Relaxed crystal structures

Hg16Cd15TcO16Se16 (P1), relaxed in r2SCAN:
{"group": "P1", "cell": {"a": 12.274, "b": 12.256, "c": 12.275, "alpha": 116.84, "beta": 98.54, "gamma": 113.54}, "sites": [["Hg", "1a", 0.0844, 0.514, 0.5706], ["Hg", "1a", 0.8981, 0.2212, 0.1678], ["Hg", "1a", 0.2925, 0.975, 0.8164], ["Hg", "1a", 0.675, 0.752, 0.9192], ["Hg", "1a", 0.575, 0.5034, 0.0682], ["Hg", "1a", 0.3979, 0.2289, 0.6775], ["Hg", "1a", 0.7896, 0.9678, 0.3116], ["Hg", "1a", 0.1609, 0.7477, 0.426], ["Hg", "1a", 0.5573, -0.0029, 0.561], ["Hg", "1a", 0.3853, 0.6898, 0.1812], ["Hg", "1a", 0.7899, 0.471, 0.8207], ["Hg", "1a", 0.1799, 0.2543, 0.9184], ["Hg", "1a", 0.0822, 0.0103, 0.0585], ["Hg", "1a", 0.8998, 0.7294, 0.6808], ["Hg", "1a", 0.2853, 0.4688, 0.3262], ["Hg", "1a", 0.7215, 0.268, 0.4323], ["Tc", "1a", 0.335, -0.0015, 0.2419], ["Cd", "1a", 0.631, 0.1172, 0.9031], ["Cd", "1a", 0.4566, 0.8721, 0.9853], ["Cd", "1a", 0.5026, 0.2417, 0.1512], ["Cd", "1a", 0.8305, -0.0014, 0.7295], ["Cd", "1a", 0.1353, 0.1185, 0.4048], ["Cd", "1a", 0.9545, 0.8731, 0.4809], ["Cd", "1a", 0.0066, 0.2469, 0.6522], ["Cd", "1a", 0.8272, 0.4918, 0.224], ["Cd", "1a", 0.1331, 0.6214, 0.9071], ["Cd", "1a", 0.9568, 0.3689, 0.9754], ["Cd", "1a", 0.008, 0.7482, 0.1563], ["Cd", "1a", 0.331, 0.4967, 0.7269], ["Cd", "1a", 0.634, 0.6236, 0.4062], ["Cd", "1a", 0.4651, 0.3745, 0.4861], ["Cd", "1a", 0.5131, 0.7468, 0.6571], ["O", "1a", 0.3269, 0.8407, 0.1056], ["O", "1a", 0.6385, 0.9704, 0.7218], ["O", "1a", 0.4833, 0.7236, 0.8231], ["O", "1a", 0.4774, 0.0554, 0.9765], ["O", "1a", 0.8247, 0.8092, 0.5741], ["O", "1a", 0.1652, 0.9747, 0.2271], ["O", "1a", -0.0192, 0.7201, 0.3185], ["O", "1a", 0.9801, 0.0589, 0.4735], ["O", "1a", 0.8223, 0.3063, 0.0666], ["O", "1a", 0.143, 0.475, 0.7289], ["O", "1a", -0.0109, 0.2213, 0.8191], ["O", "1a", 0.9832, 0.5624, 0.9799], ["O", "1a", 0.3246, 0.3082, 0.5695], ["O", "1a", 0.6381, 0.4659, 0.2268], ["O", "1a", 0.4559, 0.187, 0.3074], ["O", "1a", 0.48, 0.5555, 0.4766], ["Se", "1a", 0.1043, 0.8079, 0.8645], ["Se", "1a", 0.8684, -0.011, 0.9492], ["Se", "1a", 0.2893, 0.7496, 0.611], ["Se", "1a", 0.685, 0.0585, 0.1995], ["Se", "1a", 0.6061, 0.8149, 0.3709], ["Se", "1a", 0.3556, -0.0133, 0.4331], ["Se", "1a", 0.7837, 0.7416, 0.1103], ["Se", "1a", 0.1861, 0.0569, 0.698], ["Se", "1a", 0.5948, 0.3037, 0.8622], ["Se", "1a", 0.3738, 0.4983, 0.9527], ["Se", "1a", 0.7796, 0.2382, 0.623], ["Se", "1a", 0.175, 0.5504, 0.206], ["Se", "1a", 0.0915, 0.2999, 0.3633], ["Se", "1a", 0.8793, 0.5043, 0.4548], ["Se", "1a", 0.2862, 0.2517, 0.1166], ["Se", "1a", 0.6887, 0.5571, 0.7011]]}

Hg15Cd16WO16Se16 (P1), relaxed in r2SCAN:
{"group": "P1", "cell": {"a": 12.293, "b": 12.245, "c": 12.245, "alpha": 116.44, "beta": 98.97, "gamma": 113.22}, "sites": [["W", "1a", 0.1173, 0.5219, 0.5753], ["Hg", "1a", 0.9073, 0.2301, 0.1752], ["Hg", "1a", 0.3174, 1.0043, 0.8269], ["Hg", "1a", 0.701, 0.7704, 0.9248], ["Hg", "1a", 0.5833, 0.5119, 0.0706], ["Hg", "1a", 0.4124, 0.2291, 0.6723], ["Hg", "1a", 0.8046, 0.978, 0.3131], ["Hg", "1a", 0.1947, 0.7687, 0.4214], ["Hg", "1a", 0.5957, 0.0155, 0.5727], ["Hg", "1a", 0.4168, 0.7396, 0.1795], ["Hg", "1a", 0.8022, 0.4894, 0.8281], ["Hg", "1a", 0.1886, 0.2566, 0.9288], ["Hg", "1a", 0.09, 0.0079, 0.0677], ["Hg", "1a", 0.9156, 0.7287, 0.67], ["Hg", "1a", 0.3234, 0.5033, 0.3195], ["Hg", "1a", 0.6909, 0.2579, 0.4311], ["Cd", "1a", 0.3499, 0.0097, 0.2373], ["Cd", "1a", 0.6542, 0.1388, 0.9098], ["Cd", "1a", 0.4771, 0.8853, 0.9843], ["Cd", "1a", 0.5234, 0.2559, 0.1578], ["Cd", "1a", 0.8491, 0.0054, 0.7364], ["Cd", "1a", 0.1533, 0.1395, 0.4104], ["Cd", "1a", 0.9738, 0.8863, 0.4824], ["Cd", "1a", 0.0135, 0.2474, 0.6547], ["Cd", "1a", 0.8498, 0.5068, 0.2407], ["Cd", "1a", 0.1479, 0.649, 0.9196], ["Cd", "1a", 0.9741, 0.3843, 0.9829], ["Cd", "1a", 0.0199, 0.7592, 0.1628], ["Cd", "1a", 0.3684, 0.5084, 0.7439], ["Cd", "1a", 0.6536, 0.6359, 0.4095], ["Cd", "1a", 0.4784, 0.3851, 0.4816], ["Cd", "1a", 0.525, 0.7564, 0.6594], ["O", "1a", 0.3424, 0.8237, 0.0748], ["O", "1a", 0.6578, 0.9798, 0.7328], ["O", "1a", 0.5033, 0.7321, 0.8254], ["O", "1a", 0.4956, 0.0696, 0.9751], ["O", "1a", 0.8429, 0.8215, 0.5745], ["O", "1a", 0.1587, 0.9835, 0.2338], ["O", "1a", -0.0019, 0.7301, 0.3266], ["O", "1a", 0.9985, 0.0752, 0.4772], ["O", "1a", 0.8417, 0.325, 0.0752], ["O", "1a", 0.1443, 0.4912, 0.7084], ["O", "1a", 0.0024, 0.2313, 0.8246], ["O", "1a", 0.9948, 0.5737, 0.9823], ["O", "1a", 0.3436, 0.3229, 0.5718], ["O", "1a", 0.6593, 0.4803, 0.233], ["O", "1a", 0.5077, 0.2324, 0.3262], ["O", "1a", 0.4972, 0.5722, 0.4783], ["Se", "1a", 0.1224, 0.8265, 0.8641], ["Se", "1a", 0.8915, 0.0086, 0.962], ["Se", "1a", 0.2894, 0.742, 0.616], ["Se", "1a", 0.7011, 0.0741, 0.2067], ["Se", "1a", 0.6177, 0.8219, 0.3681], ["Se", "1a", 0.3896, 0.0022, 0.4586], ["Se", "1a", 0.7916, 0.7476, 0.1145], ["Se", "1a", 0.201, 0.0727, 0.7027], ["Se", "1a", 0.6124, 0.3225, 0.8698], ["Se", "1a", 0.3741, 0.5, 0.956], ["Se", "1a", 0.8002, 0.2604, 0.6292], ["Se", "1a", 0.2016, 0.5736, 0.2033], ["Se", "1a", 0.1194, 0.3434, 0.3811], ["Se", "1a", 0.9165, 0.5012, 0.469], ["Se", "1a", 0.2979, 0.2542, 0.1251], ["Se", "1a", 0.7056, 0.5737, 0.701]]}

Hg15Cd16CoO16Se16 (P1), relaxed in r2SCAN:
{"group": "P1", "cell": {"a": 12.223, "b": 12.198, "c": 12.147, "alpha": 116.3, "beta": 98.93, "gamma": 113.5}, "sites": [["Co", "1a", 0.1119, 0.5152, 0.5739], ["Hg", "1a", 0.9183, 0.24, 0.1853], ["Hg", "1a", 0.3077, 0.9873, 0.8192], ["Hg", "1a", 0.6946, 0.7645, 0.929], ["Hg", "1a", 0.5881, 0.5161, 0.0709], ["Hg", "1a", 0.4178, 0.2363, 0.6796], ["Hg", "1a", 0.8053, 0.9863, 0.3195], ["Hg", "1a", 0.1921, 0.759, 0.4331], ["Hg", "1a", 0.5843, 0.0131, 0.568], ["Hg", "1a", 0.4133, 0.7346, 0.1782], ["Hg", "1a", 0.8077, 0.4897, 0.821], ["Hg", "1a", 0.1908, 0.2597, 0.9293], ["Hg", "1a", 0.0791, 0.0105, 0.0713], ["Hg", "1a", 0.92, 0.7273, 0.6689], ["Hg", "1a", 0.3068, 0.4865, 0.3196], ["Hg", "1a", 0.7065, 0.2777, 0.4307], ["Cd", "1a", 0.3519, 0.009, 0.236], ["Cd", "1a", 0.6539, 0.1356, 0.9095], ["Cd", "1a", 0.4749, 0.8831, 0.9825], ["Cd", "1a", 0.5218, 0.2559, 0.1562], ["Cd", "1a", 0.8498, 0.0056, 0.7321], ["Cd", "1a", 0.151, 0.1373, 0.4086], ["Cd", "1a", 0.9767, 0.8859, 0.4822], ["Cd", "1a", 0.02, 0.2607, 0.6554], ["Cd", "1a", 0.8519, 0.5068, 0.2438], ["Cd", "1a", 0.1484, 0.6367, 0.9015], ["Cd", "1a", 0.9752, 0.3833, 0.9821], ["Cd", "1a", 0.027, 0.7564, 0.1599], ["Cd", "1a", 0.3486, 0.5067, 0.7343], ["Cd", "1a", 0.65, 0.6339, 0.4088], ["Cd", "1a", 0.4779, 0.3845, 0.4842], ["Cd", "1a", 0.5208, 0.7571, 0.6571], ["O", "1a", 0.3397, 0.8196, 0.0732], ["O", "1a", 0.6576, 0.9811, 0.7284], ["O", "1a", 0.5039, 0.7312, 0.8254], ["O", "1a", 0.4959, 0.0701, 0.9766], ["O", "1a", 0.8431, 0.8192, 0.5731], ["O", "1a", 0.1589, 0.9834, 0.2311], ["O", "1a", 0.0037, 0.7309, 0.3264], ["O", "1a", 0.9958, 0.0734, 0.4789], ["O", "1a", 0.8433, 0.323, 0.0772], ["O", "1a", 0.1513, 0.4859, 0.7133], ["O", "1a", 0.0041, 0.2323, 0.8226], ["O", "1a", 0.9979, 0.5714, 0.9771], ["O", "1a", 0.343, 0.3216, 0.5754], ["O", "1a", 0.6598, 0.4817, 0.232], ["O", "1a", 0.5075, 0.2336, 0.3269], ["O", "1a", 0.495, 0.5708, 0.4791], ["Se", "1a", 0.1194, 0.8304, 0.8752], ["Se", "1a", 0.8825, 0.0086, 0.9594], ["Se", "1a", 0.2885, 0.7405, 0.6243], ["Se", "1a", 0.7002, 0.0737, 0.2048], ["Se", "1a", 0.6165, 0.8218, 0.3695], ["Se", "1a", 0.3779, -0.0014, 0.4564], ["Se", "1a", 0.8005, 0.7551, 0.1224], ["Se", "1a", 0.2024, 0.0741, 0.7049], ["Se", "1a", 0.6192, 0.3252, 0.8727], ["Se", "1a", 0.3799, 0.5014, 0.9555], ["Se", "1a", 0.7948, 0.2536, 0.6228], ["Se", "1a", 0.2003, 0.5735, 0.206], ["Se", "1a", 0.1194, 0.3355, 0.3842], ["Se", "1a", 0.9167, 0.5056, 0.4689], ["Se", "1a", 0.2964, 0.2528, 0.1242], ["Se", "1a", 0.7059, 0.5775, 0.7038]]}

Hg16Cd15ReO16Se16 (P1), relaxed in r2SCAN:
{"group": "P1", "cell": {"a": 12.28, "b": 12.27, "c": 12.403, "alpha": 117.34, "beta": 98.08, "gamma": 113.53}, "sites": [["Hg", "1a", 0.0844, 0.514, 0.5706], ["Hg", "1a", 0.8818, 0.2193, 0.1699], ["Hg", "1a", 0.2838, 0.9689, 0.816], ["Hg", "1a", 0.6646, 0.7424, 0.9177], ["Hg", "1a", 0.5704, 0.51, 0.0772], ["Hg", "1a", 0.3857, 0.2121, 0.6673], ["Hg", "1a", 0.7794, 0.9693, 0.3174], ["Hg", "1a", 0.1728, 0.771, 0.4288], ["Hg", "1a", 0.5475, -0.0082, 0.5718], ["Hg", "1a", 0.3766, 0.6992, 0.1909], ["Hg", "1a", 0.7778, 0.4631, 0.8223], ["Hg", "1a", 0.1835, 0.271, 0.9143], ["Hg", "1a", 0.075, 0.0334, 0.036], ["Hg", "1a", 0.8905, 0.7256, 0.6775], ["Hg", "1a", 0.2817, 0.4765, 0.3332], ["Hg", "1a", 0.7248, 0.2747, 0.4446], ["Re", "1a", 0.3074, 0, 0.221], ["Cd", "1a", 0.6258, 0.1252, 0.9074], ["Cd", "1a", 0.4527, 0.8743, 0.9867], ["Cd", "1a", 0.4947, 0.2427, 0.1494], ["Cd", "1a", 0.8253, 0.0009, 0.7331], ["Cd", "1a", 0.1249, 0.1268, 0.4106], ["Cd", "1a", 0.9489, 0.8767, 0.486], ["Cd", "1a", -0.0014, 0.2488, 0.657], ["Cd", "1a", 0.8243, 0.4977, 0.2332], ["Cd", "1a", 0.1221, 0.6224, 0.9041], ["Cd", "1a", 0.9511, 0.3713, 0.9804], ["Cd", "1a", -0.0093, 0.7385, 0.1556], ["Cd", "1a", 0.3238, 0.4943, 0.7301], ["Cd", "1a", 0.6271, 0.6253, 0.4105], ["Cd", "1a", 0.4589, 0.3773, 0.4924], ["Cd", "1a", 0.505, 0.7474, 0.6631], ["O", "1a", 0.3171, 0.8454, 0.1031], ["O", "1a", 0.6327, 0.9719, 0.7281], ["O", "1a", 0.4772, 0.7219, 0.8254], ["O", "1a", 0.471, 0.056, 0.9771], ["O", "1a", 0.8177, 0.8101, 0.5766], ["O", "1a", 0.1502, 0.9698, 0.2313], ["O", "1a", -0.0231, 0.7253, 0.3249], ["O", "1a", 0.9708, 0.0601, 0.4765], ["O", "1a", 0.816, 0.3115, 0.0715], ["O", "1a", 0.1361, 0.4757, 0.73], ["O", "1a", -0.0171, 0.2239, 0.823], ["O", "1a", 0.9764, 0.5624, 0.9803], ["O", "1a", 0.3163, 0.3063, 0.5705], ["O", "1a", 0.6328, 0.4689, 0.2309], ["O", "1a", 0.4402, 0.1879, 0.3017], ["O", "1a", 0.4729, 0.5566, 0.4805], ["Se", "1a", 0.0925, 0.8123, 0.8677], ["Se", "1a", 0.8478, -0.0131, 0.947], ["Se", "1a", 0.281, 0.7487, 0.6089], ["Se", "1a", 0.675, 0.0601, 0.2065], ["Se", "1a", 0.5973, 0.8137, 0.3737], ["Se", "1a", 0.3661, -0.0066, 0.4378], ["Se", "1a", 0.776, 0.746, 0.1144], ["Se", "1a", 0.1789, 0.0563, 0.7021], ["Se", "1a", 0.5829, 0.3075, 0.8672], ["Se", "1a", 0.3766, 0.5164, 0.9631], ["Se", "1a", 0.7711, 0.2343, 0.626], ["Se", "1a", 0.1666, 0.5519, 0.2104], ["Se", "1a", 0.082, 0.2979, 0.3568], ["Se", "1a", 0.8768, 0.5045, 0.4575], ["Se", "1a", 0.2866, 0.2681, 0.1154], ["Se", "1a", 0.6833, 0.5536, 0.702]]}

Hg15Cd16MoO16Se16 (P1), relaxed in r2SCAN:
{"group": "P1", "cell": {"a": 12.216, "b": 12.249, "c": 12.33, "alpha": 117.52, "beta": 98.16, "gamma": 113.48}, "sites": [["Mo", "1a", 0.1126, 0.5552, 0.6157], ["Hg", "1a", 0.92, 0.2429, 0.1912], ["Hg", "1a", 0.3127, 0.9921, 0.8204], ["Hg", "1a", 0.6941, 0.7738, 0.9294], ["Hg", "1a", 0.5884, 0.5154, 0.0686], ["Hg", "1a", 0.4095, 0.2283, 0.6768], ["Hg", "1a", 0.8076, 0.9862, 0.3219], ["Hg", "1a", 0.1888, 0.7581, 0.4135], ["Hg", "1a", 0.5969, 0.0254, 0.5755], ["Hg", "1a", 0.4187, 0.7375, 0.1862], ["Hg", "1a", 0.8067, 0.4852, 0.8244], ["Hg", "1a", 0.1945, 0.267, 0.9319], ["Hg", "1a", 0.0783, 0.0111, 0.0783], ["Hg", "1a", 0.9047, 0.7259, 0.6694], ["Hg", "1a", 0.2982, 0.4717, 0.3234], ["Hg", "1a", 0.7156, 0.2851, 0.4267], ["Cd", "1a", 0.3598, 0.017, 0.244], ["Cd", "1a", 0.6513, 0.134, 0.9115], ["Cd", "1a", 0.4717, 0.8832, 0.9853], ["Cd", "1a", 0.5211, 0.2577, 0.1581], ["Cd", "1a", 0.8494, 0.0092, 0.7333], ["Cd", "1a", 0.152, 0.143, 0.4097], ["Cd", "1a", 0.9745, 0.8847, 0.4838], ["Cd", "1a", 0.0222, 0.2575, 0.6581], ["Cd", "1a", 0.8465, 0.5074, 0.2317], ["Cd", "1a", 0.156, 0.633, 0.9278], ["Cd", "1a", 0.9738, 0.381, 0.987], ["Cd", "1a", 0.0216, 0.7612, 0.1598], ["Cd", "1a", 0.3568, 0.5079, 0.7375], ["Cd", "1a", 0.6469, 0.633, 0.407], ["Cd", "1a", 0.4828, 0.387, 0.4887], ["Cd", "1a", 0.5205, 0.7566, 0.6563], ["O", "1a", 0.3456, 0.8231, 0.0832], ["O", "1a", 0.6571, 0.9818, 0.7293], ["O", "1a", 0.5017, 0.7347, 0.8231], ["O", "1a", 0.4922, 0.0671, 0.9766], ["O", "1a", 0.8399, 0.8201, 0.5736], ["O", "1a", 0.1618, 0.9868, 0.2275], ["O", "1a", -0.0008, 0.733, 0.3205], ["O", "1a", 0.9988, 0.0725, 0.479], ["O", "1a", 0.8415, 0.317, 0.0775], ["O", "1a", 0.1602, 0.4915, 0.7281], ["O", "1a", 0.0049, 0.2348, 0.8236], ["O", "1a", 0.994, 0.5685, 0.9844], ["O", "1a", 0.3448, 0.3199, 0.5748], ["O", "1a", 0.6559, 0.4819, 0.227], ["O", "1a", 0.5141, 0.2396, 0.3283], ["O", "1a", 0.4945, 0.5679, 0.4789], ["Se", "1a", 0.1149, 0.7743, 0.8254], ["Se", "1a", 0.8921, 0.0107, 0.959], ["Se", "1a", 0.2875, 0.7437, 0.6057], ["Se", "1a", 0.7021, 0.0689, 0.203], ["Se", "1a", 0.6212, 0.8251, 0.3735], ["Se", "1a", 0.3863, 0.0017, 0.4561], ["Se", "1a", 0.7961, 0.7554, 0.1141], ["Se", "1a", 0.199, 0.0693, 0.7067], ["Se", "1a", 0.6147, 0.3174, 0.8672], ["Se", "1a", 0.383, 0.5044, 0.9556], ["Se", "1a", 0.8025, 0.2616, 0.617], ["Se", "1a", 0.2042, 0.561, 0.2018], ["Se", "1a", 0.1137, 0.3478, 0.4042], ["Se", "1a", 0.9154, 0.5161, 0.4567], ["Se", "1a", 0.2907, 0.2426, 0.1152], ["Se", "1a", 0.7054, 0.5742, 0.7102]]}

Hg15Cd16MnO16Se16 (P1), relaxed in r2SCAN:
{"group": "P1", "cell": {"a": 12.222, "b": 12.217, "c": 12.2, "alpha": 116.53, "beta": 98.72, "gamma": 113.56}, "sites": [["Mn", "1a", 0.1032, 0.5173, 0.579], ["Hg", "1a", 0.9167, 0.2395, 0.1844], ["Hg", "1a", 0.3082, 0.9886, 0.8209], ["Hg", "1a", 0.695, 0.7659, 0.9292], ["Hg", "1a", 0.5849, 0.5152, 0.0695], ["Hg", "1a", 0.4157, 0.2345, 0.6782], ["Hg", "1a", 0.8062, 0.9862, 0.3204], ["Hg", "1a", 0.1905, 0.7591, 0.4309], ["Hg", "1a", 0.5849, 0.0148, 0.5698], ["Hg", "1a", 0.4147, 0.7366, 0.1805], ["Hg", "1a", 0.8067, 0.4873, 0.821], ["Hg", "1a", 0.1914, 0.2611, 0.9302], ["Hg", "1a", 0.0804, 0.0092, 0.0687], ["Hg", "1a", 0.917, 0.7283, 0.6708], ["Hg", "1a", 0.3065, 0.4858, 0.3201], ["Hg", "1a", 0.7027, 0.274, 0.4299], ["Cd", "1a", 0.3517, 0.0096, 0.2364], ["Cd", "1a", 0.6522, 0.1353, 0.9089], ["Cd", "1a", 0.4754, 0.8838, 0.9835], ["Cd", "1a", 0.5222, 0.2571, 0.1573], ["Cd", "1a", 0.8498, 0.0061, 0.7332], ["Cd", "1a", 0.1504, 0.1369, 0.4073], ["Cd", "1a", 0.9766, 0.8858, 0.4833], ["Cd", "1a", 0.0222, 0.2598, 0.6576], ["Cd", "1a", 0.8487, 0.5076, 0.2382], ["Cd", "1a", 0.15, 0.6357, 0.9065], ["Cd", "1a", 0.9755, 0.3835, 0.9837], ["Cd", "1a", 0.0252, 0.7572, 0.1591], ["Cd", "1a", 0.3501, 0.5071, 0.7354], ["Cd", "1a", 0.6497, 0.6342, 0.4083], ["Cd", "1a", 0.4778, 0.3851, 0.4851], ["Cd", "1a", 0.5219, 0.7579, 0.6578], ["O", "1a", 0.3409, 0.8205, 0.0749], ["O", "1a", 0.658, 0.9824, 0.7286], ["O", "1a", 0.5038, 0.7321, 0.8251], ["O", "1a", 0.4957, 0.0705, 0.9779], ["O", "1a", 0.8423, 0.8195, 0.5736], ["O", "1a", 0.1584, 0.9832, 0.2295], ["O", "1a", 0.0035, 0.7322, 0.3254], ["O", "1a", 0.9964, 0.073, 0.4793], ["O", "1a", 0.8421, 0.322, 0.0765], ["O", "1a", 0.1539, 0.4859, 0.7189], ["O", "1a", 0.0041, 0.2327, 0.8238], ["O", "1a", 0.9967, 0.5706, 0.9783], ["O", "1a", 0.3423, 0.3211, 0.5752], ["O", "1a", 0.657, 0.4824, 0.229], ["O", "1a", 0.5066, 0.2343, 0.3265], ["O", "1a", 0.4949, 0.5708, 0.4792], ["Se", "1a", 0.1178, 0.8247, 0.8711], ["Se", "1a", 0.8835, 0.0084, 0.9591], ["Se", "1a", 0.2926, 0.7471, 0.623], ["Se", "1a", 0.7007, 0.0727, 0.2054], ["Se", "1a", 0.617, 0.823, 0.3708], ["Se", "1a", 0.3794, -0.0002, 0.4558], ["Se", "1a", 0.7986, 0.7544, 0.121], ["Se", "1a", 0.2018, 0.0736, 0.706], ["Se", "1a", 0.6173, 0.3239, 0.8715], ["Se", "1a", 0.3794, 0.5027, 0.956], ["Se", "1a", 0.7967, 0.2545, 0.6214], ["Se", "1a", 0.201, 0.5728, 0.2064], ["Se", "1a", 0.1175, 0.3318, 0.3808], ["Se", "1a", 0.9038, 0.5049, 0.4605], ["Se", "1a", 0.296, 0.2523, 0.1229], ["Se", "1a", 0.7047, 0.5758, 0.7053]]}

Hg15Cd16NiO16Se16 (P1), relaxed in r2SCAN:
{"group": "P1", "cell": {"a": 12.203, "b": 12.204, "c": 12.173, "alpha": 116.51, "beta": 98.65, "gamma": 113.62}, "sites": [["Ni", "1a", 0.102, 0.5146, 0.5801], ["Hg", "1a", 0.9197, 0.2433, 0.187], ["Hg", "1a", 0.3054, 0.9828, 0.8183], ["Hg", "1a", 0.6953, 0.7666, 0.929], ["Hg", "1a", 0.587, 0.5164, 0.0711], ["Hg", "1a", 0.4164, 0.2347, 0.6783], ["Hg", "1a", 0.8056, 0.986, 0.3192], ["Hg", "1a", 0.1897, 0.7577, 0.4334], ["Hg", "1a", 0.5871, 0.0164, 0.5677], ["Hg", "1a", 0.4121, 0.7337, 0.179], ["Hg", "1a", 0.808, 0.49, 0.8222], ["Hg", "1a", 0.1915, 0.2604, 0.9296], ["Hg", "1a", 0.0793, 0.011, 0.0713], ["Hg", "1a", 0.9193, 0.7273, 0.6682], ["Hg", "1a", 0.304, 0.4855, 0.3219], ["Hg", "1a", 0.7111, 0.2825, 0.4303], ["Cd", "1a", 0.3538, 0.0112, 0.2388], ["Cd", "1a", 0.6529, 0.1354, 0.9087], ["Cd", "1a", 0.4753, 0.8837, 0.9844], ["Cd", "1a", 0.5207, 0.2555, 0.1555], ["Cd", "1a", 0.8484, 0.0049, 0.7322], ["Cd", "1a", 0.1506, 0.1406, 0.4083], ["Cd", "1a", 0.9769, 0.8865, 0.4827], ["Cd", "1a", 0.0218, 0.2607, 0.6566], ["Cd", "1a", 0.8501, 0.508, 0.2387], ["Cd", "1a", 0.1501, 0.636, 0.9033], ["Cd", "1a", 0.9754, 0.3832, 0.9819], ["Cd", "1a", 0.0285, 0.7591, 0.1601], ["Cd", "1a", 0.3504, 0.5075, 0.7342], ["Cd", "1a", 0.649, 0.634, 0.4087], ["Cd", "1a", 0.4794, 0.3856, 0.4848], ["Cd", "1a", 0.5171, 0.7571, 0.6565], ["O", "1a", 0.3401, 0.8206, 0.0753], ["O", "1a", 0.6556, 0.9805, 0.7269], ["O", "1a", 0.5045, 0.733, 0.8258], ["O", "1a", 0.4946, 0.0689, 0.9759], ["O", "1a", 0.8425, 0.819, 0.573], ["O", "1a", 0.1602, 0.9867, 0.232], ["O", "1a", 0.0042, 0.7329, 0.3253], ["O", "1a", 0.9959, 0.0732, 0.4787], ["O", "1a", 0.8425, 0.3221, 0.076], ["O", "1a", 0.1558, 0.486, 0.7171], ["O", "1a", 0.0039, 0.2315, 0.8223], ["O", "1a", 0.9981, 0.5718, 0.978], ["O", "1a", 0.3436, 0.3214, 0.575], ["O", "1a", 0.6582, 0.4819, 0.2306], ["O", "1a", 0.5096, 0.2354, 0.3274], ["O", "1a", 0.494, 0.571, 0.4797], ["Se", "1a", 0.1166, 0.8269, 0.8744], ["Se", "1a", 0.8838, 0.0113, 0.9608], ["Se", "1a", 0.2801, 0.7319, 0.6202], ["Se", "1a", 0.7009, 0.0737, 0.2053], ["Se", "1a", 0.6166, 0.8218, 0.3692], ["Se", "1a", 0.3775, -0.0028, 0.4563], ["Se", "1a", 0.8004, 0.7551, 0.1204], ["Se", "1a", 0.2024, 0.0723, 0.706], ["Se", "1a", 0.6182, 0.3246, 0.8718], ["Se", "1a", 0.3806, 0.5021, 0.9555], ["Se", "1a", 0.7971, 0.2563, 0.6214], ["Se", "1a", 0.1995, 0.5722, 0.2064], ["Se", "1a", 0.1164, 0.3417, 0.3915], ["Se", "1a", 0.9179, 0.5097, 0.4637], ["Se", "1a", 0.2959, 0.254, 0.1251], ["Se", "1a", 0.7065, 0.5773, 0.7045]]}
